Relaxed crystal structures

KNbV2O8 (Pnma), relaxed in r2SCAN+rVV10:
{"group": "Pnma", "cell": {"a": 14.649, "b": 5.578, "c": 8.493}, "sites": [["K", "4c", 0.1253, 0.25, 0.0523], ["Nb", "4c", 0.386, 0.25, 0.1933], ["V", "4c", 0.2125, 0.25, 0.4923], ["V", "4c", 0.4672, 0.25, 0.7879], ["O", "4c", 0.1325, 0.25, 0.3637], ["O", "4c", 0.3168, 0.25, 0.3886], ["O", "4c", 0.3717, 0.25, 0.6951], ["O", "4c", 0.4501, 0.25, 0.9888], ["O", "8d", 0.0319, 0.0012, 0.7758], ["O", "8d", 0.1994, 0.5079, 0.6057]]}

RbNbV2O8 (Pnma), relaxed in r2SCAN+rVV10:
{"group": "Pnma", "cell": {"a": 14.769, "b": 5.59, "c": 8.651}, "sites": [["Rb", "4c", 0.1204, 0.25, 0.0479], ["Nb", "4c", 0.3821, 0.25, 0.1885], ["V", "4c", 0.2133, 0.25, 0.4908], ["V", "4c", 0.4697, 0.25, 0.7924], ["O", "4c", 0.1311, 0.25, 0.3704], ["O", "4c", 0.3152, 0.25, 0.3828], ["O", "4c", 0.3788, 0.25, 0.6899], ["O", "4c", 0.4451, 0.25, 0.9868], ["O", "8d", 0.0354, 0.0013, 0.7646], ["O", "8d", 0.2025, 0.507, 0.6034]]}

KNbV2O8 (Cmcm), relaxed in r2SCAN+rVV10:
{"group": "Cmcm", "cell": {"a": 3.652, "b": 20.43, "c": 8.549}, "sites": [["K", "4c", 0, 0.5126, 0.25], ["Nb", "4c", 0, 0.2566, 0.25], ["V", "8f", 0, 0.8703, 0.4376], ["O", "8f", 0, 0.2006, 0.4142], ["O", "8f", 0, 0.3486, 0.4094], ["O", "4c", 0, 0.7879, 0.25], ["O", "4c", 0, 0.9142, 0.25], ["O", "8f", 0, 0.9315, 0.5549]]}

KNbV2O8 (Pnma), relaxed in r2SCAN+rVV10:
{"group": "Pnma", "cell": {"a": 20.343, "b": 8.508, "c": 3.71}, "sites": [["K", "4c", 0.0125, 0.25, 0.0219], ["Nb", "4c", 0.2568, 0.25, 0.481], ["V", "8d", 0.1299, 0.5622, 0.5271], ["O", "4c", 0.2865, 0.25, 0.9817], ["O", "4c", 0.4136, 0.25, 0.9754], ["O", "8d", 0.0683, 0.056, 0.5234], ["O", "8d", 0.1514, 0.5909, 0.9821], ["O", "8d", 0.2007, 0.0849, 0.4729]]}

NaNbV2O8 (Pmn21), relaxed in r2SCAN+rVV10:
{"group": "Pmn2_1", "cell": {"a": 8.36, "b": 9.751, "c": 3.688}, "sites": [["Na", "2a", 0, 0.5782, 0.5], ["Nb", "2a", 0, 0.0169, 0.9646], ["V", "4b", 0.1897, 0.2551, 0.5089], ["O", "4b", 0.1657, 0.8981, 0.9572], ["O", "4b", 0.1624, 0.2095, 0.966], ["O", "2a", 0, 0.0812, 0.4654], ["O", "2a", 0, 0.3462, 0.4605], ["O", "4b", 0.318, 0.3785, 0.5001]]}

KNbV2O8 (Pmn21), no spin, relaxed in r2SCAN+rVV10:
{"group": "Pmn2_1", "cell": {"a": 8.63, "b": 10.291, "c": 3.723}, "sites": [["K", "2a", 0, 0.5652, 0.49], ["Nb", "2a", 0, 0.0105, 0.9384], ["V", "4b", 0.1852, 0.2353, 0.4888], ["O", "4b", 0.1631, 0.8993, 0.9299], ["O", "4b", 0.1576, 0.1901, 0.9392], ["O", "2a", 0, 0.0671, 0.439], ["O", "2a", 0, 0.3163, 0.4301], ["O", "4b", 0.2966, 0.361, 0.4883]]}

KNbV2O8 (C2/m), relaxed in r2SCAN+rVV10:
{"group": "C2/m", "cell": {"a": 8.948, "b": 5.66, "c": 7.533, "beta": 93.24}, "sites": [["K", "2c", 0, 0, 0.5], ["Nb", "2a", 0, 0, 0], ["V", "4i", 0.3678, 0, 0.2185], ["O", "4i", 0.2142, 0, 0.0675], ["O", "4i", 0.3156, 0, 0.4195], ["O", "8j", 0.4721, 0.2559, 0.1834]]}

KNb(AsO4)2 (C2/m), relaxed in r2SCAN+rVV10:
{"group": "C2/m", "cell": {"a": 8.495, "b": 5.487, "c": 7.845, "beta": 95.1}, "sites": [["K", "2c", 0, 0, 0.5], ["Nb", "2a", 0, 0, 0], ["As", "4i", 0.372, 0, 0.2192], ["O", "4i", 0.2278, 0, 0.0524], ["O", "4i", 0.3136, 0, 0.4106], ["O", "8j", 0.4849, 0.2481, 0.1792]]}

NaNb(AsO4)2 (C2/m), relaxed in r2SCAN+rVV10:
{"group": "C2/m", "cell": {"a": 8.322, "b": 5.539, "c": 6.938, "beta": 91.13}, "sites": [["Na", "2c", 0, 0, 0.5], ["Nb", "2a", 0, 0, 0], ["As", "4i", 0.3619, 0, 0.2472], ["O", "4i", 0.2293, 0, 0.055], ["O", "4i", 0.287, 0, 0.4608], ["O", "8j", 0.4776, 0.2495, 0.2034]]}

LiNb(AsO4)2 (C2/m), relaxed in r2SCAN+rVV10:
{"group": "C2/m", "cell": {"a": 8.279, "b": 5.502, "c": 6.55, "beta": 86.11}, "sites": [["Li", "2c", 0, 0, 0.5], ["Nb", "2a", 0, 0, 0], ["As", "4i", 0.3425, 0, 0.2555], ["O", "4i", 0.2294, 0, 0.0457], ["O", "4i", 0.2346, 0, 0.4708], ["O", "8j", 0.4677, 0.2471, 0.2175]]}

NaNbV2O8 (C2/m), relaxed in r2SCAN+rVV10:
{"group": "C2/m", "cell": {"a": 8.693, "b": 5.697, "c": 6.713, "beta": 89.08}, "sites": [["Na", "2c", 0, 0, 0.5], ["Nb", "2a", 0, 0, 0], ["V", "4i", 0.3596, 0, 0.2393], ["O", "4i", 0.2202, 0, 0.0582], ["O", "4i", 0.2792, 0, 0.456], ["O", "8j", 0.4698, 0.2577, 0.209]]}

KTa2NbO8 (Cmcm), relaxed in r2SCAN+rVV10:
{"group": "Cmcm", "cell": {"a": 3.788, "b": 21.27, "c": 8.877}, "sites": [["K", "4c", 0, 0.5157, 0.25], ["Nb", "4c", 0, 0.2583, 0.25], ["Ta", "8f", 0, 0.8686, 0.4421], ["O", "8f", 0, 0.2045, 0.4077], ["O", "8f", 0, 0.3432, 0.4088], ["O", "4c", 0, 0.7858, 0.25], ["O", "4c", 0, 0.9137, 0.25], ["O", "8f", 0, 0.932, 0.5684]]}

TaNbB2O8 (I-4m2), relaxed in r2SCAN+rVV10:
{"group": "I-4m2", "cell": {"a": 6.214, "c": 5.476}, "sites": [["Nb", "2a", 0, 0, 0], ["Ta", "2c", 0, 0.5, 0.25], ["B", "2b", 0, 0, 0.5], ["B", "2d", 0, 0.5, 0.75], ["O", "8i", 0.1789, 0, 0.6745], ["O", "8i", 0.3216, 0, 0.0748]]}

KNb(AsO4)2 (C2/c), relaxed in r2SCAN+rVV10:
{"group": "I2/a", "cell": {"a": 15.933, "b": 5.444, "c": 8.562, "beta": 93.97}, "sites": [["K", "4e", 0.25, 0.9557, 0], ["Nb", "4a", 0, 0, 0], ["As", "8f", 0.1074, 0.0094, 0.3678], ["O", "8f", 0.0275, 0.0178, 0.2239], ["O", "8f", 0.2013, 0.9663, 0.3107], ["O", "8f", 0.0971, 0.2786, 0.4669], ["O", "8f", 0.0772, 0.783, 0.4914]]}

KNb(AsO4)2 (R-3), relaxed in r2SCAN+rVV10:
{"group": "R-3", "cell": {"a": 5.046, "c": 23.662}, "sites": [["K", "3b", 0, 0, 0.5], ["Nb", "3a", 0, 0, 0], ["As", "6c", 0, 0, 0.2569], ["O", "6c", 0, 0, 0.1883], ["O", "18f", 0.3373, 0.0413, 0.0483]]}

KNb(AsO4)2 (Pnma), relaxed in r2SCAN+rVV10:
{"group": "Pnma", "cell": {"a": 15.055, "b": 5.396, "c": 8.552}, "sites": [["K", "4c", 0.123, 0.25, 0.0288], ["Nb", "4c", 0.3732, 0.25, 0.1568], ["As", "4c", 0.2027, 0.25, 0.4452], ["As", "4c", 0.4772, 0.25, 0.7761], ["O", "4c", 0.116, 0.25, 0.3315], ["O", "4c", 0.3018, 0.25, 0.3466], ["O", "4c", 0.408, 0.25, 0.6303], ["O", "4c", 0.4414, 0.25, 0.963], ["O", "8d", 0.0519, 0.0106, 0.7418], ["O", "8d", 0.2108, 0.5011, 0.5646]]}

NaNbV2O8 (P21), relaxed in r2SCAN+rVV10:
{"group": "P2_1", "cell": {"a": 7.215, "b": 3.654, "c": 11.972, "beta": 105.67}, "sites": [["Na", "2a", 0.5042, 0.26, 0.6579], ["Nb", "2a", 0.2022, 0.2613, 0.0912], ["V", "2a", 0.8669, 0.2592, 0.5473], ["V", "2a", 0.1012, 0.2753, 0.8098], ["O", "2a", 0.0596, 0.2595, 0.4577], ["O", "2a", 0.8954, 0.2613, 0.9267], ["O", "2a", 0.8483, 0.2587, 0.6861], ["O", "2a", 0.4096, 0.2611, 0.2064], ["O", "2a", 0.6473, 0.2597, 0.4676], ["O", "2a", 0.2767, 0.2592, 0.9488], ["O", "2a", 0.2259, 0.2724, 0.7189], ["O", "2a", 0.9685, 0.2623, 0.1753]]}

NaNbV2O8 (Pnma), relaxed in r2SCAN+rVV10:
{"group": "Pnma", "cell": {"a": 14.357, "b": 5.585, "c": 8.681}, "sites": [["Na", "4c", 0.1434, 0.25, 0.1297], ["Nb", "4c", 0.3843, 0.25, 0.1964], ["V", "4c", 0.2216, 0.25, 0.5105], ["V", "4c", 0.4636, 0.25, 0.7945], ["O", "4c", 0.1365, 0.25, 0.3899], ["O", "4c", 0.3224, 0.25, 0.395], ["O", "4c", 0.3676, 0.25, 0.6982], ["O", "4c", 0.4414, 0.25, 0.9889], ["O", "8d", 0.0291, -0.0005, 0.7625], ["O", "8d", 0.2089, 0.5123, 0.6182]]}

NaNbV2O8 (P21/m), relaxed in r2SCAN+rVV10:
{"group": "P2_1/m", "cell": {"a": 7.197, "b": 3.633, "c": 12.23, "beta": 105.03}, "sites": [["Na", "2e", 0.1647, 0.25, 0.1735], ["Nb", "2e", 0.72, 0.25, 0.3101], ["V", "2e", 0.679, 0.25, 0.0385], ["V", "2e", 0.8845, 0.25, 0.5814], ["O", "2e", 0.0437, 0.25, 0.429], ["O", "2e", 0.1788, 0.25, 0.6703], ["O", "2e", 0.3998, 0.25, 0.9614], ["O", "2e", 0.4876, 0.25, 0.2231], ["O", "2e", 0.6851, 0.25, 0.4657], ["O", "2e", 0.8013, 0.25, 0.6905], ["O", "2e", 0.811, 0.25, 0.9508], ["O", "2e", 0.8382, 0.25, 0.1702]]}
